Relaxed structures from a DFT study of Sc at the Σ11 (113)[1-10] symmetric tilt grain boundary in fcc Ir

They can include metastable forms and reference structures, such as a clean host or a free molecule. Learned potentials proposed many of the starting structures, and made any amorphous part.

A periodic cell (Ir107Sc), relaxed in r2SCAN:
108
Lattice="11.5349 0 0 0 11.5349 0 0 0 11.5349" pbc="T T T"
Ir 3.861 0.001 0.002
Sc 7.69 0 0
Ir 11.518 -0.001 -0.001
Ir 1.922 1.922 0
Ir 5.754 1.935 0
Ir 9.626 1.935 0
Ir 7.69 3.828 0.001
Ir 0.02 3.866 0
Ir 3.824 3.866 -0.001
Ir 1.922 5.767 0
Ir 5.769 5.767 0
Ir 9.61 5.767 0
Ir 0.02 7.669 0.001
Ir 3.824 7.669 0
Ir 7.689 7.707 -0.001
Ir 1.922 9.613 0
Ir 5.753 9.6 0
Ir 9.625 9.599 0.001
Ir 1.922 0 1.921
Ir 5.753 0 1.937
Ir 9.626 -0.001 1.937
Ir -0.001 1.922 1.923
Ir 3.845 1.923 1.923
Ir 7.689 1.935 1.936
Ir 1.922 3.844 1.928
Ir 5.766 3.845 1.923
Ir 9.612 3.844 1.923
Ir 3.846 5.767 1.928
Ir 7.69 5.768 1.921
Ir 11.534 5.767 1.928
Ir 1.922 7.691 1.928
Ir 5.767 7.69 1.923
Ir 9.613 7.69 1.923
Ir -0.001 9.612 1.923
Ir 3.845 9.611 1.923
Ir 7.69 9.598 1.936
Ir 7.689 0 3.829
Ir 1.922 1.927 3.844
Ir 5.766 1.923 3.845
Ir 9.613 1.922 3.845
Ir 3.846 3.844 3.844
Ir 11.533 3.843 3.843
Ir 1.921 5.767 3.848
Ir 5.761 5.767 3.844
Ir 9.617 5.767 3.845
Ir 3.846 7.691 3.844
Ir 11.533 7.692 3.844
Ir 1.922 9.607 3.844
Ir 5.767 9.612 3.845
Ir 9.612 9.612 3.845
Ir 0.02 0 3.866
Ir 3.824 -0.001 3.866
Ir 7.69 3.866 3.866
Ir 7.69 7.669 3.866
Ir 1.922 0 5.768
Ir 5.768 0 5.768
Ir 9.611 0 5.768
Ir -0.001 1.927 5.767
Ir 3.845 1.927 5.768
Ir 7.69 1.921 5.768
Ir 1.922 3.846 5.768
Ir 5.762 3.844 5.768
Ir 9.618 3.844 5.767
Ir 0.002 5.767 5.767
Ir 3.843 5.768 5.768
Ir 7.689 5.767 5.768
Ir 1.922 7.689 5.768
Ir 5.761 7.691 5.768
Ir 9.617 7.69 5.768
Ir -0.001 9.607 5.768
Ir 3.845 9.607 5.768
Ir 7.689 9.613 5.768
Ir 0.02 0 7.67
Ir 3.824 0 7.669
Ir 7.69 0 7.706
Ir 1.922 1.928 7.691
Ir 5.767 1.922 7.69
Ir 9.612 1.923 7.69
Ir 3.846 3.843 7.691
Ir 11.533 3.843 7.692
Ir 7.689 3.866 7.669
Ir 1.923 5.767 7.688
Ir 5.761 5.768 7.691
Ir 9.618 5.767 7.691
Ir 3.846 7.691 7.692
Ir 7.689 7.669 7.669
Ir 11.533 7.691 7.691
Ir 1.922 9.607 7.691
Ir 5.766 9.613 7.691
Ir 9.613 9.611 7.69
Ir 1.922 0 9.614
Ir 5.753 0 9.599
Ir 9.626 -0.001 9.598
Ir -0.001 1.923 9.612
Ir 3.845 1.922 9.612
Ir 7.689 1.936 9.6
Ir 1.922 3.844 9.607
Ir 5.766 3.845 9.612
Ir 9.612 3.845 9.612
Ir 3.845 5.767 9.607
Ir 7.689 5.767 9.614
Ir 11.533 5.767 9.607
Ir 1.922 7.691 9.607
Ir 5.767 7.691 9.613
Ir 9.613 7.69 9.612
Ir -0.001 9.612 9.612
Ir 3.845 9.612 9.612
Ir 7.69 9.599 9.599

A periodic cell (Ir108Sc), relaxed in r2SCAN:
109
Lattice="11.5349 0 0 0 11.5349 0 0 0 11.5349" pbc="T T T"
Ir 3.833 0.007 0.005
Ir 3.831 3.837 0.005
Ir 0.035 0.058 0.057
Ir 0.035 3.787 0.057
Sc 1.59 1.923 1.925
Ir 4.078 1.922 1.921
Ir 7.702 1.923 1.922
Ir 10.839 1.923 1.918
Ir 5.791 3.869 1.921
Ir 9.545 4.01 1.922
Ir 1.981 4.253 1.92
Ir 3.943 5.819 1.92
Ir 7.66 5.79 1.92
Ir 11.502 5.809 1.921
Ir 1.934 7.691 1.921
Ir 5.783 7.69 1.92
Ir 9.604 7.691 1.921
Ir 3.944 9.562 1.922
Ir 7.659 9.59 1.921
Ir 11.502 9.574 1.922
Ir 1.982 11.128 1.919
Ir 9.542 11.372 1.921
Ir 5.79 11.512 1.921
Ir 3.831 0.008 3.837
Ir 0.036 0.062 3.784
Ir 0.035 3.785 3.785
Ir 3.831 3.839 3.836
Ir 7.695 7.69 3.845
Ir 5.791 1.923 3.865
Ir 7.69 3.852 3.852
Ir 1.926 5.81 3.91
Ir 5.783 5.78 3.855
Ir 9.608 5.784 3.854
Ir 3.857 7.691 3.854
Ir 11.533 7.691 3.854
Ir 1.925 9.57 3.909
Ir 5.782 9.6 3.855
Ir 9.609 9.597 3.854
Ir 7.691 11.528 3.853
Ir 9.546 1.923 4.006
Ir 1.983 1.923 4.253
Ir 3.946 1.922 5.818
Ir 7.66 1.923 5.789
Ir 11.502 1.923 5.806
Ir 1.926 3.913 5.81
Ir 5.782 3.858 5.778
Ir 9.608 3.858 5.782
Ir 3.857 5.779 5.777
Ir 7.697 5.773 5.77
Ir 11.53 5.779 5.777
Ir 1.925 7.69 5.779
Ir 5.775 7.69 5.774
Ir 9.616 7.69 5.763
Ir 3.856 9.602 5.778
Ir 7.698 9.609 5.77
Ir 11.531 9.602 5.777
Ir 1.926 11.469 5.809
Ir 5.782 11.524 5.779
Ir 9.61 11.523 5.783
Ir 7.695 -0.001 7.688
Ir 1.936 1.924 7.689
Ir 5.784 1.924 7.689
Ir 9.602 1.922 7.689
Ir 7.694 3.849 7.688
Ir 3.857 3.854 7.689
Ir 11.533 3.855 7.688
Ir 1.926 5.781 7.689
Ir 5.775 5.776 7.689
Ir 9.617 5.764 7.688
Ir 0.002 7.691 7.688
Ir 3.845 7.689 7.688
Ir 7.705 7.691 7.688
Ir 1.926 9.6 7.689
Ir 5.777 9.605 7.689
Ir 9.616 9.616 7.688
Ir 3.856 11.525 7.689
Ir 11.532 11.526 7.689
Ir 3.944 1.923 9.56
Ir 7.659 1.923 9.586
Ir 11.502 1.925 9.571
Ir 1.925 3.911 9.568
Ir 5.783 3.858 9.598
Ir 9.609 3.856 9.595
Ir 3.855 5.779 9.6
Ir 7.697 5.772 9.607
Ir 11.531 5.779 9.6
Ir 1.927 7.691 9.597
Ir 5.776 7.69 9.603
Ir 9.617 7.692 9.614
Ir 3.857 9.602 9.599
Ir 7.697 9.609 9.608
Ir 11.531 9.602 9.599
Ir 1.925 11.469 9.568
Ir 5.783 11.523 9.598
Ir 9.608 11.524 9.595
Ir 1.98 1.922 11.129
Ir 9.543 1.922 11.368
Ir 5.791 1.923 11.511
Ir 7.691 3.853 11.526
Ir 1.927 5.812 11.468
Ir 5.783 5.78 11.521
Ir 9.609 5.784 11.522
Ir 3.856 7.691 11.523
Ir 7.695 7.69 11.532
Ir 11.531 7.691 11.522
Ir 1.926 9.571 11.467
Ir 5.782 9.601 11.521
Ir 9.608 9.597 11.522
Ir 7.69 11.528 11.525

A periodic cell (Ir153Sc), relaxed in r2SCAN with the first 21 atoms held:
154
Lattice="9.5158 -4.5086 0 0 9.0173 0 0 0 25.7641" pbc="T T T"
Ir 7.477 -2.276 0
Ir 0.68 2.233 0
Ir 3.399 2.233 0
Ir 6.117 2.233 0
Ir 8.836 2.233 0
Ir 2.039 6.741 0
Ir 4.758 6.741 0
Ir 2.039 0.203 1.291
Ir 4.758 0.203 1.291
Ir 7.477 0.203 1.291
Ir 0.68 4.712 1.291
Ir 3.399 4.712 1.291
Ir 6.117 4.712 1.291
Ir 8.836 4.712 1.291
Ir 2.039 0.203 24.473
Ir 4.758 0.203 24.473
Ir 7.477 0.203 24.473
Ir 0.68 4.712 24.473
Ir 3.399 4.712 24.473
Ir 6.117 4.712 24.473
Ir 8.836 4.712 24.473
Ir 6.12 -1.839 2.341
Ir 8.839 -1.838 2.343
Ir 2.042 2.671 2.34
Ir 4.76 2.671 2.341
Ir 7.479 2.671 2.343
Ir 0.682 7.178 2.341
Ir 3.401 7.178 2.341
Ir 0.679 0.621 3.553
Ir 3.397 0.621 3.553
Ir 6.116 0.621 3.553
Ir 8.832 0.622 3.555
Ir 2.038 5.13 3.556
Ir 4.757 5.13 3.555
Ir 7.479 5.13 3.555
Ir 4.757 -1.436 4.691
Ir 7.476 -1.435 4.69
Ir 0.68 3.075 4.691
Ir 3.398 3.072 4.693
Ir 6.116 3.075 4.692
Ir 8.835 3.073 4.689
Ir 2.039 7.581 4.691
Ir 8.839 -3.481 5.863
Ir 2.042 1.028 5.859
Ir 4.757 1.027 5.858
Ir 7.476 1.028 5.864
Ir 0.682 5.536 5.86
Ir 3.4 5.535 5.862
Ir 6.119 5.535 5.86
Ir 3.398 -1.023 7.014
Ir 6.115 -1.023 7.006
Ir 8.833 -1.019 7.013
Ir 2.038 3.485 7.014
Ir 4.758 3.485 7.014
Ir 7.478 3.489 7.012
Ir 0.68 7.995 7.005
Ir 7.478 -3.07 8.183
Ir 0.665 1.44 8.158
Ir 3.4 1.442 8.181
Ir 6.134 1.44 8.157
Ir 8.838 1.439 8.182
Ir 2.038 5.948 8.181
Ir 4.762 5.948 8.181
Ir 2.042 -0.612 9.318
Ir 4.758 -0.612 9.318
Ir 7.473 -0.616 9.329
Ir 0.683 3.896 9.324
Ir 3.4 3.878 9.335
Ir 6.117 3.896 9.324
Ir 8.843 3.893 9.329
Ir 8.84 -2.656 10.533
Ir 6.13 -2.64 10.521
Ir 2.029 1.843 10.522
Ir 4.765 1.844 10.522
Ir 7.469 1.853 10.533
Ir 3.397 6.313 10.509
Ir 0.665 6.376 10.522
Ir 0.697 -0.179 11.592
Ir 3.398 -0.237 11.58
Ir 6.099 -0.178 11.592
Ir 8.837 -0.193 11.59
Ir 2.045 4.322 11.59
Ir 4.752 4.322 11.59
Ir 7.476 4.315 11.589
Ir 4.769 -2.236 12.88
Ir 7.45 -2.229 12.881
Sc 3.401 2.183 12.882
Ir 0.633 2.306 12.88
Ir 6.17 2.307 12.881
Ir 8.868 2.28 12.881
Ir 2.034 6.783 12.88
Ir 0.701 -0.182 14.172
Ir 3.401 -0.241 14.183
Ir 6.102 -0.18 14.172
Ir 8.84 -0.197 14.174
Ir 2.048 4.318 14.173
Ir 4.755 4.32 14.173
Ir 7.479 4.314 14.174
Ir 8.842 -2.657 15.229
Ir 6.131 -2.642 15.24
Ir 2.031 1.843 15.241
Ir 4.768 1.842 15.242
Ir 7.472 1.851 15.229
Ir 0.666 6.374 15.24
Ir 3.399 6.311 15.253
Ir 2.043 -0.613 16.445
Ir 4.757 -0.613 16.444
Ir 7.473 -0.616 16.435
Ir 0.684 3.895 16.44
Ir 3.401 3.878 16.428
Ir 6.117 3.895 16.439
Ir 8.843 3.892 16.434
Ir 7.478 -3.07 17.581
Ir 0.664 1.44 17.605
Ir 3.398 1.442 17.582
Ir 6.133 1.439 17.606
Ir 8.837 1.438 17.58
Ir 2.037 5.947 17.582
Ir 4.761 5.947 17.582
Ir 3.4 -1.024 18.75
Ir 2.039 3.484 18.749
Ir 4.76 3.484 18.749
Ir 6.117 -1.024 18.758
Ir 8.835 -1.02 18.75
Ir 7.48 3.489 18.751
Ir 0.682 7.993 18.758
Ir 8.84 -3.482 19.899
Ir 2.042 1.026 19.904
Ir 4.758 1.027 19.904
Ir 7.477 1.027 19.9
Ir 0.682 5.535 19.903
Ir 3.4 5.534 19.901
Ir 6.119 5.534 19.902
Ir 4.76 -1.437 21.073
Ir 7.48 -1.437 21.074
Ir 0.683 3.073 21.073
Ir 3.401 3.07 21.07
Ir 6.119 3.073 21.072
Ir 8.838 3.072 21.074
Ir 2.042 7.58 21.073
Ir 0.68 0.619 22.21
Ir 3.4 0.62 22.21
Ir 6.119 0.62 22.21
Ir 8.834 0.62 22.208
Ir 2.04 5.128 22.207
Ir 4.758 5.128 22.208
Ir 7.48 5.129 22.208
Ir 6.12 -1.84 23.422
Ir 8.839 -1.837 23.422
Ir 2.041 2.671 23.423
Ir 4.76 2.671 23.423
Ir 7.478 2.671 23.421
Ir 0.681 7.178 23.423
Ir 3.401 7.179 23.422

A periodic cell (Ir153Sc), relaxed in r2SCAN with the first 21 atoms held:
154
Lattice="9.5158 -4.5086 0 0 9.0173 0 0 0 25.7641" pbc="T T T"
Ir 7.477 -2.276 0
Ir 0.68 2.233 0
Ir 3.399 2.233 0
Ir 6.117 2.233 0
Ir 8.836 2.233 0
Ir 2.039 6.741 0
Ir 4.758 6.741 0
Ir 2.039 0.203 1.291
Ir 4.758 0.203 1.291
Ir 7.477 0.203 1.291
Ir 0.68 4.712 1.291
Ir 3.399 4.712 1.291
Ir 6.117 4.712 1.291
Ir 8.836 4.712 1.291
Ir 2.039 0.203 24.473
Ir 4.758 0.203 24.473
Ir 7.477 0.203 24.473
Ir 0.68 4.712 24.473
Ir 3.399 4.712 24.473
Ir 6.117 4.712 24.473
Ir 8.836 4.712 24.473
Ir 6.121 -1.836 2.346
Ir 8.839 -1.839 2.339
Ir 2.042 2.67 2.34
Ir 4.761 2.67 2.338
Ir 7.477 2.671 2.346
Ir 0.681 7.179 2.341
Ir 3.401 7.179 2.341
Ir 0.679 0.621 3.554
Ir 3.397 0.621 3.554
Ir 6.116 0.621 3.553
Ir 8.836 0.622 3.554
Ir 2.038 5.129 3.557
Ir 4.756 5.13 3.555
Ir 7.476 5.129 3.553
Ir 4.757 -1.436 4.69
Ir 7.481 -1.436 4.696
Ir 0.681 3.074 4.691
Ir 3.395 3.074 4.69
Ir 6.112 3.074 4.696
Ir 8.836 3.073 4.691
Ir 2.039 7.581 4.693
Ir 8.841 -3.479 5.858
Ir 2.041 1.029 5.866
Ir 4.756 1.028 5.857
Ir 7.478 1.029 5.86
Ir 0.681 5.535 5.865
Ir 3.4 5.536 5.865
Ir 6.119 5.538 5.86
Ir 3.398 -1.024 7.012
Ir 6.114 -1.022 7.008
Ir 8.819 -1.024 6.993
Ir 2.038 3.492 7.023
Ir 4.773 3.484 6.992
Ir 7.478 3.486 7.007
Ir 0.678 7.993 7.012
Ir 7.48 -3.07 8.187
Ir 0.685 1.447 8.184
Ir 3.395 1.448 8.184
Ir 6.116 1.439 8.186
Ir 8.84 1.443 8.186
Ir 2.041 5.948 8.204
Ir 4.758 5.951 8.187
Ir 2.041 -0.639 9.319
Ir 4.763 -0.592 9.306
Ir 7.477 -0.61 9.316
Ir 0.68 3.892 9.313
Ir 3.401 3.892 9.313
Ir 6.12 3.898 9.317
Ir 8.834 3.918 9.306
Ir 6.118 -2.663 10.538
Ir 8.851 -2.649 10.536
Ir 2.038 1.832 10.538
Ir 7.474 1.845 10.538
Ir 4.74 1.859 10.535
Ir 0.665 6.367 10.532
Ir 3.409 6.368 10.53
Ir 0.678 -0.196 11.59
Ir 3.4 -0.197 11.591
Ir 6.091 -0.193 11.586
Ir 8.805 -0.212 11.581
Ir 4.789 4.297 11.581
Ir 7.503 4.315 11.587
Sc 2.039 4.316 11.678
Ir 4.75 -2.242 12.872
Ir 7.473 -2.228 12.882
Ir 0.643 2.258 12.884
Ir 3.44 2.258 12.884
Ir 6.125 2.281 12.881
Ir 8.849 2.267 12.871
Ir 2.042 6.834 12.903
Ir 0.679 -0.202 14.187
Ir 3.406 -0.201 14.187
Ir 6.113 -0.206 14.171
Ir 8.854 -0.2 14.165
Ir 2.041 4.339 14.237
Ir 4.745 4.308 14.165
Ir 7.486 4.303 14.171
Ir 6.118 -2.669 15.221
Ir 8.837 -2.664 15.232
Ir 2.039 1.848 15.209
Ir 4.758 1.846 15.232
Ir 7.477 1.839 15.221
Ir 0.678 6.353 15.231
Ir 3.402 6.353 15.233
Ir 2.041 -0.615 16.448
Ir 4.764 -0.615 16.446
Ir 7.475 -0.614 16.435
Ir 6.122 3.894 16.436
Ir 8.834 3.893 16.446
Ir 0.667 3.88 16.468
Ir 3.416 3.881 16.468
Ir 7.474 -3.066 17.581
Ir 0.679 1.437 17.581
Ir 3.399 1.436 17.581
Ir 6.121 1.442 17.582
Ir 8.835 1.44 17.578
Ir 2.039 5.946 17.582
Ir 4.76 5.949 17.579
Ir 8.835 -1.024 18.75
Ir 4.76 3.485 18.75
Ir 3.4 -1.025 18.751
Ir 6.119 -1.024 18.751
Ir 2.04 3.483 18.755
Ir 7.476 3.486 18.751
Ir 0.68 7.993 18.751
Ir 8.836 -3.483 19.901
Ir 2.041 1.025 19.902
Ir 4.761 1.026 19.901
Ir 7.479 1.026 19.904
Ir 0.681 5.535 19.903
Ir 3.401 5.535 19.903
Ir 6.119 5.534 19.903
Ir 4.761 -1.437 21.072
Ir 7.479 -1.437 21.073
Ir 0.681 3.071 21.073
Ir 3.402 3.071 21.073
Ir 6.119 3.072 21.073
Ir 8.838 3.071 21.071
Ir 2.041 7.58 21.073
Ir 0.681 0.619 22.208
Ir 3.4 0.619 22.208
Ir 6.118 0.619 22.208
Ir 8.837 0.619 22.209
Ir 2.04 5.129 22.208
Ir 4.759 5.129 22.208
Ir 7.478 5.128 22.208
Ir 6.119 -1.839 23.427
Ir 8.838 -1.838 23.423
Ir 2.041 2.67 23.422
Ir 4.76 2.67 23.423
Ir 7.479 2.67 23.427
Ir 0.681 7.179 23.422
Ir 3.4 7.179 23.422

A periodic cell (Ir153Sc), relaxed in r2SCAN with the first 21 atoms held:
154
Lattice="9.5158 -4.5086 0 0 9.0173 0 0 0 25.7641" pbc="T T T"
Ir 7.477 -2.276 0
Ir 0.68 2.233 0
Ir 3.399 2.233 0
Ir 6.117 2.233 0
Ir 8.836 2.233 0
Ir 2.039 6.741 0
Ir 4.758 6.741 0
Ir 2.039 0.203 1.291
Ir 4.758 0.203 1.291
Ir 7.477 0.203 1.291
Ir 0.68 4.712 1.291
Ir 3.399 4.712 1.291
Ir 6.117 4.712 1.291
Ir 8.836 4.712 1.291
Ir 2.039 0.203 24.473
Ir 4.758 0.203 24.473
Ir 7.477 0.203 24.473
Ir 0.68 4.712 24.473
Ir 3.399 4.712 24.473
Ir 6.117 4.712 24.473
Ir 8.836 4.712 24.473
Ir 6.119 -1.839 2.338
Ir 8.839 -1.838 2.341
Ir 2.042 2.669 2.341
Ir 4.761 2.67 2.342
Ir 7.481 2.669 2.338
Ir 0.683 7.178 2.341
Ir 3.401 7.178 2.341
Ir 0.679 0.621 3.553
Ir 3.396 0.621 3.553
Ir 6.114 0.621 3.556
Ir 8.836 0.62 3.554
Ir 2.039 5.129 3.556
Ir 4.757 5.128 3.555
Ir 7.479 5.129 3.557
Ir 4.756 -1.436 4.688
Ir 7.474 -1.434 4.69
Ir 0.679 3.071 4.694
Ir 3.399 3.072 4.694
Ir 6.119 3.075 4.69
Ir 8.837 3.072 4.689
Ir 2.039 7.581 4.697
Ir 8.822 -3.485 5.84
Ir 4.774 1.024 5.841
Ir 2.041 1.029 5.865
Ir 7.479 1.027 5.861
Ir 0.679 5.535 5.863
Ir 3.403 5.535 5.864
Ir 6.118 5.536 5.862
Ir 3.397 -1.017 7.012
Ir 6.117 -1.025 7.02
Ir 8.834 -1.023 7.016
Ir 2.038 3.484 7.026
Ir 4.757 3.486 7.015
Ir 7.474 3.483 7.02
Ir 0.679 8.001 7.012
Ir 7.482 -3.067 8.187
Ir 0.674 1.439 8.17
Ir 3.407 1.438 8.17
Ir 6.115 1.441 8.188
Ir 8.829 1.461 8.176
Ir 2.042 5.931 8.174
Ir 4.768 5.969 8.177
Ir 2.041 -0.627 9.325
Ir 4.744 -0.601 9.33
Ir 7.478 -0.614 9.328
Ir 0.672 3.898 9.316
Ir 3.409 3.896 9.317
Ir 6.119 3.895 9.328
Ir 8.853 3.908 9.331
Ir 6.083 -2.666 10.546
Ir 8.815 -2.671 10.54
Ir 4.776 1.837 10.54
Ir 7.507 1.843 10.545
Ir 3.395 6.349 10.538
Ir 0.679 6.35 10.538
Sc 2.038 1.853 10.552
Ir 0.669 -0.22 11.595
Ir 3.41 -0.221 11.595
Ir 6.118 -0.202 11.592
Ir 8.853 -0.22 11.587
Ir 2.039 4.332 11.595
Ir 4.742 4.288 11.588
Ir 7.476 4.307 11.592
Ir 4.768 -2.259 12.907
Ir 7.486 -2.231 12.885
Ir 8.832 2.247 12.907
Ir 0.676 2.298 12.925
Ir 3.407 2.298 12.923
Ir 6.114 2.277 12.886
Ir 2.042 6.812 12.898
Ir 0.677 -0.188 14.168
Ir 3.407 -0.188 14.169
Ir 6.121 -0.2 14.173
Ir 8.832 -0.192 14.174
Ir 2.041 4.299 14.179
Ir 4.767 4.318 14.174
Ir 7.479 4.309 14.173
Ir 6.119 -2.666 15.234
Ir 2.04 1.843 15.225
Ir 4.77 1.838 15.25
Ir 7.476 1.842 15.234
Ir 0.681 6.355 15.225
Ir 3.398 6.355 15.224
Ir 8.826 -2.671 15.251
Ir 2.041 -0.618 16.442
Ir 4.76 -0.619 16.445
Ir 7.478 -0.615 16.446
Ir 0.681 3.893 16.447
Ir 3.4 3.892 16.447
Ir 6.12 3.894 16.446
Ir 8.838 3.89 16.444
Ir 7.478 -3.067 17.581
Ir 0.681 1.439 17.583
Ir 3.399 1.439 17.582
Ir 6.117 1.442 17.581
Ir 8.838 1.44 17.582
Ir 2.04 5.949 17.581
Ir 4.757 5.949 17.582
Ir 2.04 3.486 18.75
Ir 3.399 -1.022 18.751
Ir 6.118 -1.022 18.753
Ir 8.837 -1.023 18.753
Ir 4.758 3.486 18.752
Ir 7.477 3.486 18.753
Ir 0.681 7.996 18.75
Ir 8.838 -3.482 19.905
Ir 2.041 1.027 19.902
Ir 4.76 1.026 19.905
Ir 7.478 1.027 19.902
Ir 0.681 5.535 19.902
Ir 3.402 5.535 19.902
Ir 6.12 5.536 19.901
Ir 4.76 -1.438 21.072
Ir 7.479 -1.437 21.072
Ir 0.682 3.071 21.072
Ir 3.4 3.072 21.071
Ir 6.12 3.072 21.072
Ir 8.839 3.071 21.071
Ir 2.041 7.58 21.07
Ir 0.68 0.62 22.209
Ir 3.4 0.62 22.209
Ir 6.118 0.621 22.207
Ir 8.838 0.62 22.21
Ir 2.039 5.129 22.208
Ir 4.757 5.129 22.21
Ir 7.477 5.129 22.207
Ir 6.119 -1.838 23.423
Ir 8.839 -1.838 23.423
Ir 2.042 2.67 23.423
Ir 4.76 2.671 23.423
Ir 7.48 2.671 23.424
Ir 0.682 7.179 23.423
Ir 3.4 7.179 23.423

A periodic cell (Ir153Sc), relaxed in r2SCAN with the first 21 atoms held:
154
Lattice="9.5158 -4.5086 0 0 9.0173 0 0 0 25.7641" pbc="T T T"
Ir 7.477 -2.276 0
Ir 0.68 2.233 0
Ir 3.399 2.233 0
Ir 6.117 2.233 0
Ir 8.836 2.233 0
Ir 2.039 6.741 0
Ir 4.758 6.741 0
Ir 2.039 0.203 1.291
Ir 4.758 0.203 1.291
Ir 7.477 0.203 1.291
Ir 0.68 4.712 1.291
Ir 3.399 4.712 1.291
Ir 6.117 4.712 1.291
Ir 8.836 4.712 1.291
Ir 2.039 0.203 24.473
Ir 4.758 0.203 24.473
Ir 7.477 0.203 24.473
Ir 0.68 4.712 24.473
Ir 3.399 4.712 24.473
Ir 6.117 4.712 24.473
Ir 8.836 4.712 24.473
Ir 6.119 -1.838 2.341
Ir 8.841 -1.838 2.344
Ir 2.043 2.67 2.34
Ir 4.758 2.67 2.338
Ir 7.476 2.67 2.344
Ir 0.682 7.179 2.341
Ir 3.401 7.178 2.341
Ir 0.681 0.622 3.552
Ir 3.398 0.621 3.56
Ir 6.114 0.622 3.552
Ir 8.834 0.626 3.555
Ir 2.039 5.128 3.558
Ir 4.757 5.129 3.558
Ir 7.477 5.134 3.555
Ir 4.758 -1.436 4.693
Ir 7.475 -1.435 4.692
Ir 0.664 3.074 4.67
Ir 3.398 3.078 4.694
Ir 6.131 3.073 4.669
Ir 8.836 3.074 4.692
Ir 2.038 7.581 4.692
Ir 8.839 -3.48 5.868
Ir 2.043 1.035 5.864
Ir 4.756 1.036 5.864
Ir 7.477 1.028 5.868
Ir 0.682 5.54 5.865
Ir 3.4 5.534 5.88
Ir 6.118 5.54 5.867
Ir 3.397 -1.049 7.005
Ir 6.125 -0.994 7.002
Ir 8.838 -1.018 7.012
Ir 2.028 3.483 7.002
Ir 4.767 3.484 7.002
Ir 7.473 3.491 7.011
Ir 0.67 8.023 7.003
Ir 7.478 -3.063 8.187
Ir 3.401 1.424 8.187
Ir 8.838 1.446 8.187
Ir 0.695 1.459 8.191
Ir 6.104 1.459 8.192
Ir 2.035 5.961 8.183
Ir 4.765 5.962 8.183
Ir 2.041 -0.612 9.328
Ir 4.76 -0.612 9.328
Ir 7.449 -0.614 9.324
Ir 0.658 3.898 9.322
Sc 3.399 3.897 9.341
Ir 6.142 3.898 9.321
Ir 8.867 3.895 9.325
Ir 6.104 -2.682 10.532
Ir 8.836 -2.667 10.538
Ir 7.473 1.841 10.537
Ir 0.691 6.335 10.532
Ir 2.027 1.842 10.561
Ir 4.767 1.842 10.56
Ir 3.398 6.367 10.559
Ir 0.674 -0.223 11.603
Ir 3.398 -0.166 11.61
Ir 6.124 -0.224 11.603
Ir 8.827 -0.201 11.591
Ir 2.01 4.325 11.614
Ir 4.789 4.327 11.615
Ir 7.487 4.306 11.592
Ir 4.761 -2.23 12.884
Ir 7.474 -2.225 12.878
Ir 0.676 2.279 12.89
Ir 3.402 2.288 12.861
Ir 6.126 2.279 12.89
Ir 8.844 2.283 12.879
Ir 2.042 6.787 12.885
Ir 0.681 -0.203 14.181
Ir 3.4 -0.21 14.181
Ir 6.12 -0.203 14.181
Ir 8.84 -0.203 14.178
Ir 2.047 4.298 14.197
Ir 4.753 4.297 14.197
Ir 7.477 4.306 14.178
Ir 6.119 -2.671 15.232
Ir 8.834 -2.67 15.225
Ir 2.038 1.837 15.228
Ir 4.76 1.838 15.228
Ir 7.48 1.838 15.225
Ir 0.679 6.346 15.232
Ir 3.399 6.348 15.226
Ir 2.04 -0.619 16.444
Ir 4.76 -0.619 16.443
Ir 7.479 -0.619 16.444
Ir 0.678 3.889 16.447
Ir 3.4 3.891 16.449
Ir 6.121 3.888 16.447
Ir 8.837 3.889 16.446
Ir 7.477 -3.072 17.582
Ir 0.679 1.438 17.579
Ir 3.398 1.437 17.58
Ir 6.118 1.438 17.58
Ir 8.836 1.437 17.581
Ir 2.039 5.947 17.582
Ir 4.759 5.948 17.582
Ir 4.758 3.483 18.75
Ir 3.399 -1.025 18.752
Ir 6.118 -1.026 18.752
Ir 8.837 -1.026 18.753
Ir 2.041 3.483 18.75
Ir 7.477 3.483 18.753
Ir 0.68 7.992 18.752
Ir 8.838 -3.483 19.9
Ir 2.041 1.026 19.901
Ir 4.76 1.025 19.901
Ir 7.478 1.025 19.9
Ir 0.682 5.533 19.902
Ir 3.4 5.534 19.901
Ir 6.119 5.533 19.901
Ir 4.76 -1.438 21.07
Ir 7.479 -1.438 21.073
Ir 0.681 3.07 21.073
Ir 3.401 3.07 21.072
Ir 6.121 3.07 21.073
Ir 8.838 3.07 21.073
Ir 2.041 7.579 21.071
Ir 0.68 0.619 22.208
Ir 3.399 0.619 22.208
Ir 6.119 0.619 22.208
Ir 8.837 0.619 22.208
Ir 2.04 5.128 22.209
Ir 4.759 5.127 22.208
Ir 7.477 5.128 22.208
Ir 6.118 -1.838 23.421
Ir 8.838 -1.839 23.424
Ir 2.041 2.669 23.422
Ir 4.76 2.67 23.422
Ir 7.479 2.669 23.425
Ir 0.683 7.179 23.42
Ir 3.4 7.178 23.423
